Relaxed crystal structures

LaCoO3 (C2/c), relaxed in r2SCAN+U:
{"group": "I2/a", "cell": {"a": 5.403, "b": 5.559, "c": 7.903, "beta": 91.35}, "sites": [["La", "4e", 0.25, 0.2512, 0], ["Co", "4c", 0.75, 0.25, 0.25], ["O", "4e", 0.25, 0.6824, 0], ["O", "8f", 0.0247, 0.0371, 0.2166]]}
